Relaxed structures: Fm-3m MgO(100) on R-3m AgInO2(01-12)

5 cells of MgO(100) on 2 of AgInO2(01-12), with [031] along [2-1-10]; the film is strained by −0.5% and −1.0% in the plane and +0.7% along its normal. The learned potential PET-MAD placed the film on the substrate, for up to three pairs of terminations. DFT then relaxed up to 6 Å on each side of the interface, with the rest of the substrate held and the rest of the film rigid, and the same atoms of each slab alone.

The interface (18 Ag, 18 In, 45 Mg and 81 O atoms), relaxed in r2SCAN+rVV10:
162
Lattice="6.5509 0 0 0 6.5816 0 0 0 56" pbc="T T F"
O 3.275 2.051 7.047
O 6.55 2.051 7.047
Ag 0.001 0.081 7.739
Ag 3.276 0.081 7.739
In 1.637 3.17 7.685
In 4.913 3.17 7.685
O 0 4.594 8.148
O 3.275 4.594 8.148
O 1.638 2.88 9.817
O 4.913 2.88 9.817
In 0 4.196 10.32
In 3.276 4.196 10.32
Ag 1.64 0.893 10.404
Ag 4.916 0.893 10.404
O 1.638 5.473 10.935
O 4.913 5.473 10.935
O 0 3.678 12.448
O 3.276 3.678 12.448
Ag 0 1.691 13.044
Ag 3.276 1.691 13.044
In 1.638 4.982 13.044
In 4.913 4.982 13.044
O 0 6.286 13.64
O 3.276 6.286 13.64
O 1.638 4.493 15.165
O 4.913 4.493 15.165
Ag 1.638 2.506 15.761
Ag 4.913 2.506 15.761
In 0 5.797 15.761
In 3.276 5.797 15.761
O 1.638 0.519 16.357
O 4.913 0.519 16.357
O 0 5.309 17.882
O 3.276 5.309 17.882
In 1.638 0.031 18.478
In 4.913 0.031 18.478
Ag 0 3.321 18.478
Ag 3.276 3.321 18.478
O 0 1.334 19.074
O 3.276 1.334 19.074
O 1.638 6.123 20.599
O 4.913 6.123 20.599
In 0 0.846 21.195
In 3.276 0.846 21.195
Ag 1.638 4.136 21.195
Ag 4.913 4.136 21.195
O 1.638 2.15 21.791
O 4.913 2.15 21.791
O 0 0.357 23.316
O 3.276 0.357 23.316
In 1.638 1.661 23.912
In 4.913 1.661 23.912
Ag 0 4.952 23.912
Ag 3.276 4.952 23.912
O 0 2.964 24.508
O 3.276 2.964 24.508
O 1.631 1.194 26.034
O 4.929 1.161 26.033
In 3.291 2.455 26.641
In 6.544 2.496 26.621
Ag 4.921 5.742 26.613
Ag 1.648 5.777 26.553
O 1.652 3.793 27.138
O 4.907 3.756 27.226
O 3.273 1.978 28.774
O 0.061 2.088 28.8
Ag 0.032 0.039 29.092
In 1.612 3.486 29.242
Ag 3.312 6.502 29.219
In 4.919 3.302 29.4
O 6.47 4.692 29.783
O 3.255 4.492 29.915
O 5.258 3.076 31.742
Mg 6.002 5.125 31.845
O 0.068 0.513 32.04
O 2.655 1.834 32.013
Mg 3.303 3.876 31.979
Mg 4.624 1.141 32.082
Mg 0.706 2.452 32.124
O 1.361 4.423 32.117
O 4.019 5.817 32.118
Mg 2.029 6.426 32.083
Mg 0.048 0.479 34.158
O 4.65 1.198 34.164
Mg 2.677 1.836 34.157
O 0.683 2.476 34.169
Mg 5.287 3.159 34.212
O 3.348 3.792 34.156
Mg 1.362 4.458 34.163
O 5.95 5.092 34.17
Mg 4.005 5.769 34.158
O 2.024 6.44 34.177
O 0.054 0.506 36.281
Mg 4.641 1.167 36.283
O 2.676 1.829 36.277
Mg 0.711 2.479 36.283
O 5.296 3.142 36.294
Mg 3.329 3.803 36.283
O 1.37 4.455 36.28
Mg 5.955 5.117 36.285
O 3.989 5.777 36.279
Mg 2.024 6.434 36.276
Mg 0.058 0.51 38.394
O 4.643 1.168 38.394
Mg 2.678 1.826 38.394
O 0.713 2.484 38.394
Mg 5.298 3.143 38.394
O 3.333 3.801 38.394
Mg 1.368 4.459 38.394
O 5.953 5.117 38.394
Mg 3.988 5.775 38.394
O 2.023 6.433 38.394
O 0.058 0.51 40.5
Mg 4.643 1.168 40.5
O 2.678 1.826 40.5
Mg 0.713 2.484 40.5
O 5.298 3.143 40.5
Mg 3.333 3.801 40.5
O 1.368 4.459 40.5
Mg 5.953 5.117 40.5
O 3.988 5.775 40.5
Mg 2.023 6.433 40.5
Mg 0.058 0.51 42.606
O 4.643 1.168 42.606
Mg 2.678 1.826 42.606
O 0.713 2.484 42.606
Mg 5.298 3.143 42.606
O 3.333 3.801 42.606
Mg 1.368 4.459 42.606
O 5.953 5.117 42.606
Mg 3.988 5.775 42.606
O 2.023 6.433 42.606
O 0.056 0.509 44.697
Mg 4.641 1.167 44.715
O 2.676 1.825 44.697
Mg 0.711 2.483 44.715
O 5.296 3.142 44.697
Mg 3.331 3.799 44.715
O 1.366 4.458 44.697
Mg 5.951 5.116 44.715
O 3.986 5.774 44.697
Mg 2.021 6.432 44.715
Mg 0.054 0.508 46.817
O 4.64 1.167 46.798
Mg 2.675 1.825 46.817
O 0.709 2.483 46.798
Mg 5.295 3.141 46.817
O 3.33 3.799 46.798
Mg 1.365 4.457 46.817
O 5.95 5.116 46.798
Mg 3.985 5.774 46.817
O 2.019 6.432 46.798
O 0.054 0.508 48.928
Mg 4.64 1.166 48.914
O 2.675 1.825 48.928
Mg 0.709 2.482 48.914
O 5.295 3.141 48.928
Mg 3.329 3.799 48.914
O 1.364 4.457 48.928
Mg 5.95 5.115 48.914
O 3.985 5.773 48.928
Mg 2.019 6.431 48.914

The strained slab of Fm-3m MgO(100) alone (45 Mg and 45 O atoms), relaxed in r2SCAN+rVV10:
90
Lattice="6.5509 0 0 0 6.5816 0 0 0 30.24" pbc="T T F"
O 0.08 0.525 6.659
Mg 4.666 1.183 6.699
O 2.7 1.841 6.659
Mg 0.735 2.499 6.699
O 5.321 3.158 6.659
Mg 3.355 3.816 6.699
O 1.39 4.474 6.659
Mg 5.976 5.132 6.699
O 4.011 5.79 6.659
Mg 2.045 6.448 6.699
Mg 0.08 0.525 8.789
O 4.666 1.183 8.796
Mg 2.7 1.841 8.789
O 0.735 2.499 8.796
Mg 5.321 3.158 8.789
O 3.356 3.816 8.796
Mg 1.39 4.474 8.789
O 5.976 5.132 8.796
Mg 4.011 5.79 8.789
O 2.045 6.448 8.796
O 0.08 0.525 10.903
Mg 4.666 1.183 10.904
O 2.701 1.841 10.903
Mg 0.735 2.5 10.904
O 5.321 3.158 10.903
Mg 3.356 3.816 10.904
O 1.39 4.474 10.903
Mg 5.976 5.132 10.904
O 4.011 5.79 10.903
Mg 2.046 6.449 10.904
Mg 0.081 0.525 13.014
O 4.666 1.183 13.014
Mg 2.701 1.842 13.014
O 0.736 2.5 13.014
Mg 5.321 3.158 13.014
O 3.356 3.816 13.014
Mg 1.391 4.474 13.014
O 5.976 5.132 13.014
Mg 4.011 5.79 13.014
O 2.046 6.449 13.014
O 0.081 0.525 15.12
Mg 4.666 1.183 15.12
O 2.701 1.842 15.12
Mg 0.736 2.5 15.12
O 5.321 3.158 15.12
Mg 3.356 3.816 15.12
O 1.391 4.474 15.12
Mg 5.976 5.132 15.12
O 4.011 5.79 15.12
Mg 2.046 6.449 15.12
Mg 0.081 0.525 17.226
O 4.666 1.183 17.226
Mg 2.701 1.842 17.226
O 0.736 2.5 17.226
Mg 5.321 3.158 17.226
O 3.356 3.816 17.226
Mg 1.391 4.474 17.226
O 5.976 5.132 17.226
Mg 4.011 5.79 17.226
O 2.046 6.449 17.226
O 0.079 0.525 19.317
Mg 4.664 1.182 19.334
O 2.699 1.841 19.317
Mg 0.733 2.499 19.334
O 5.319 3.157 19.317
Mg 3.354 3.815 19.334
O 1.389 4.474 19.317
Mg 5.974 5.131 19.334
O 4.009 5.79 19.317
Mg 2.044 6.448 19.334
Mg 0.077 0.524 21.437
O 4.663 1.182 21.418
Mg 2.698 1.84 21.437
O 0.732 2.498 21.418
Mg 5.318 3.156 21.437
O 3.353 3.815 21.418
Mg 1.387 4.473 21.437
O 5.973 5.131 21.418
Mg 4.008 5.789 21.437
O 2.042 6.447 21.418
O 0.077 0.524 23.548
Mg 4.662 1.181 23.533
O 2.697 1.84 23.548
Mg 0.732 2.498 23.533
O 5.318 3.156 23.548
Mg 3.352 3.814 23.533
O 1.387 4.473 23.548
Mg 5.973 5.13 23.533
O 4.008 5.789 23.548
Mg 2.042 6.447 23.533
